Relaxed surfaces of BaZrP2O8 (C2/m)

Miller indices refer to the conventional cell with roughly a = 8.6 Å, b = 5.3 Å, c = 7.9 Å, beta = 93.1°. A slab's termination, or an adsorbate's site, needn't be the most stable one. Unless it was free, the lattice is the bulk crystal's, which may come from another functional.

A (11-2) slab (4 Ba, 32 O, 8 P and 4 Zr atoms), relaxed in r2SCAN:
48
Lattice="5.0438 0 0 -0.9819 11.8273 0 0 0 27.8135" pbc="T T F"
O 1.987 6.233 8.271
O 1.169 10.913 8.621
O 3.586 4.264 8.681
O 3.268 1.336 8.939
O 1.202 3.948 9.145
P 2.313 5.027 9.091
Zr 4.696 2.686 9.389
P 2.288 0.277 9.533
Ba 1.831 8.602 9.501
O 0.923 1.057 9.679
O 2.532 5.511 10.565
O 4.232 8.826 10.8
O 1.732 11.691 10.95
O 4.258 2.74 11.34
O 1.008 7.611 11.983
P -0.413 8.215 12.134
Ba 0.187 0.152 12.301
O 0.41 4.694 12.294
Zr 2.08 5.862 12.487
O 3.696 7.102 12.613
P 4.507 3.555 12.66
O 3.158 4.15 13.107
O -0.372 9.298 13.233
O 0.01 2.613 13.694
O 2.217 0.758 14.12
O 1.617 5.9 14.58
O 3.13 11.048 14.706
O 2.593 8.095 15.201
P 1.782 11.642 15.154
Zr 4.208 9.336 15.326
Ba 2.04 3.218 15.512
O 0.835 10.504 15.519
P 1.658 6.983 15.68
O 0.237 7.586 15.83
O 3.012 0.63 16.474
O 4.557 3.506 16.864
O 2.057 6.371 17.013
O 3.757 9.687 17.249
O 1.304 2.313 18.134
P -0.061 3.093 18.281
Ba 4.458 6.595 18.313
Zr 2.574 0.684 18.425
P 3.976 10.17 18.722
O 0.043 11.25 18.668
O 4.003 2.034 18.874
O 2.702 10.934 19.132
O 0.076 4.284 19.192
O -0.742 8.964 19.543

A (101) slab (4 Ba, 32 O, 8 P and 4 Zr atoms), relaxed in r2SCAN with the first 16 atoms held:
48
Lattice="5.3307 0 0 0 11.9908 0 0 0 26.6568" pbc="T T F"
P 2.665 6.211 11.442
Ba 2.665 2.321 11.919
Zr 0 8.316 11.919
P 2.665 10.422 12.396
O 1.411 9.603 12.794
O 3.92 9.603 12.794
O 2.665 6.094 12.97
O 2.665 11.747 13.119
O 0 1.663 13.538
O 0 7.316 13.687
O 1.255 3.807 13.863
O 4.076 3.807 13.863
P 0 2.988 14.261
Zr 2.665 5.093 14.738
Ba 0 11.089 14.738
P 0 7.199 15.215
O 0 7.941 8.233
O 0 2.86 8.27
O 1.243 10.194 8.254
O 4.088 10.194 8.254
P 0 9.365 8.691
Zr 2.665 11.407 9.061
Ba 0 5.305 9.282
O 1.264 0.934 9.39
O 4.067 0.934 9.39
P 0 1.875 9.414
O 0 9.426 10.256
O 0 2.642 10.748
O 2.665 4.888 10.688
O 2.665 10.611 10.863
O 1.402 7.005 11.042
O 3.928 7.005 11.042
O 1.263 6.405 15.615
O 4.068 6.405 15.615
O 0 2.799 15.794
O 2.665 10.768 15.908
O 0 8.521 15.969
O 2.665 3.984 16.401
P 2.665 11.534 17.243
O 1.401 0.485 17.267
O 3.929 0.485 17.267
Ba 2.665 8.104 17.375
Zr 0 2.003 17.596
P 2.665 4.045 17.966
O 1.422 3.216 18.403
O 3.908 3.216 18.403
O 2.665 5.469 18.424
O 2.665 10.55 18.387

A (201) slab (6 Ba, 48 O, 12 P and 6 Zr atoms), relaxed in r2SCAN with the first 30 atoms held:
72
Lattice="9.5875 0 0 -2.9639 10.2412 0 0 0 26.8111" pbc="T T F"
O 0.9 3.035 11.416
O -0.582 8.156 11.416
Ba 6.728 1.947 11.57
Ba 5.246 7.068 11.57
O 2.969 0.859 11.725
O 1.487 5.98 11.725
O 9.051 1.151 12.966
O 8.266 3.861 12.966
O 7.569 6.271 12.966
O 6.784 8.982 12.966
P 3.311 0.958 13.215
P 1.829 6.079 13.215
O 5.861 4.471 13.313
O 4.379 9.592 13.313
Zr 0.504 2.921 13.406
Zr -0.978 8.041 13.406
O 4.735 1.37 13.498
O 3.253 6.491 13.498
P 7.285 4.883 13.596
P 5.803 10.004 13.596
O 2.33 1.98 13.845
O 1.546 4.691 13.845
O 0.848 7.101 13.845
O 0.064 9.811 13.845
O 7.628 4.982 15.087
O 6.146 10.103 15.087
Ba 3.868 3.894 15.241
Ba 2.386 9.015 15.241
O 0.109 2.806 15.395
O -1.373 7.927 15.395
O 5.057 4.223 7.937
O 3.766 9.393 7.967
Ba 6.228 10.105 8.522
O 1.543 1.912 9.241
O 0.665 4.274 9.282
O -0.064 7.049 9.255
O -0.637 9.494 9.26
P 4.745 4.221 9.371
P 3.275 9.232 9.375
O 5.099 0.019 9.713
O 3.427 5.09 9.675
O 2.712 7.81 9.668
O 7.142 7.898 9.742
Zr 3.337 1.015 9.807
O 8.749 2.244 9.769
O 4.298 2.729 9.827
Zr 1.68 6.019 9.768
P 0.523 2.888 9.922
P -0.957 8.107 9.912
O 5.761 4.634 10.416
O 4.415 9.519 10.369
O 4.699 1.443 16.442
O 3.353 6.328 16.396
P 0.484 2.855 16.899
P -0.996 8.074 16.889
Zr 7.435 4.943 17.043
O 4.816 8.233 16.985
O 0.365 8.718 17.042
Zr 5.777 9.947 17.004
O 6.979 0.702 17.098
O 1.972 3.064 17.069
O 6.402 3.152 17.143
O 5.687 5.872 17.136
P 5.839 1.73 17.437
P 4.369 6.741 17.44
O -1.138 6.688 17.529
O 0.164 1.468 17.551
O -0.409 3.913 17.556
O -2.016 9.05 17.57
Ba 2.886 0.857 18.289
O 5.348 1.569 18.844
O 4.057 6.739 18.874

A (001) slab (4 Ba, 32 O, 8 P and 4 Zr atoms), relaxed in r2SCAN with the first 22 atoms held:
48
Lattice="5.3307 0 0 0 8.5642 0 0 0 31.5879" pbc="T T F"
O 2.665 2.596 12.519
O 0 6.878 12.519
O 1.411 0.623 13.353
O 3.92 0.623 13.353
O 1.255 4.905 13.353
O 4.076 4.905 13.353
P 2.665 1.501 13.592
P 0 5.784 13.592
O 2.665 2.023 15.008
O 0 6.305 15.008
Ba 0 0.462 15.794
Ba 2.665 4.744 15.794
O 0 3.182 16.58
O 2.665 7.464 16.58
P 0 3.704 17.996
P 2.665 7.986 17.996
O 1.411 0.3 18.235
O 3.92 0.3 18.235
O 1.255 4.583 18.235
O 4.076 4.583 18.235
O 0 2.609 19.069
O 2.665 6.892 19.069
Ba 0 0.064 8.206
O 2.665 7.489 8.489
O 0 2.469 8.79
P 2.665 7.625 10.009
P 0 3.169 10.14
O 1.24 4.046 10.346
O 4.09 4.046 10.346
O 1.402 8.445 10.372
O 3.929 8.445 10.372
O 2.665 6.374 10.862
O 0 2.13 11.279
Zr 2.665 4.489 11.753
Zr 0 0.242 11.921
Zr 2.665 4.963 19.667
Zr 0 0.716 19.835
O 2.665 3.076 20.309
O 0 7.396 20.726
O 1.425 1.159 21.242
O 3.906 1.159 21.242
O 1.264 5.324 21.215
O 4.067 5.324 21.215
P 2.665 2.036 21.448
P 0 6.145 21.579
O 2.665 2.736 22.798
O 0 6.281 23.099
Ba 2.665 5.141 23.381

A (100) slab (3 Ba, 24 O, 6 P and 3 Zr atoms), relaxed in r2SCAN:
36
Lattice="5.3307 0 0 0 7.9074 0 0 0 28.9929" pbc="T T F"
O 0 5.115 7.681
P 0 5.612 9.056
O 0 7.096 9.385
O 1.261 5.025 9.874
O 4.069 5.025 9.874
Ba 2.665 7.569 10.326
Zr 2.665 3.744 10.435
O 1.272 2.138 10.528
O 4.059 2.138 10.528
P 0 1.935 11.406
O 0 0.564 12.024
O 2.665 4.223 12.339
O 0 3.058 12.479
O 2.665 6.696 12.959
P 2.665 5.278 13.461
O 1.411 4.996 14.313
O 3.92 4.996 14.313
Zr 0 3.454 14.496
Ba 0 7.408 14.496
O 1.411 1.912 14.68
O 3.92 1.912 14.68
P 2.665 1.63 15.532
O 2.665 0.212 16.034
O 0 3.85 16.514
O 2.665 2.685 16.654
O 0 6.344 16.969
P 0 4.973 17.587
O 1.272 4.769 18.464
O 4.059 4.769 18.464
Zr 2.665 3.163 18.558
Ba 2.665 7.246 18.667
O 1.261 1.883 19.119
O 4.069 1.883 19.119
O 0 7.72 19.608
P 0 1.296 19.937
O 0 1.793 21.312
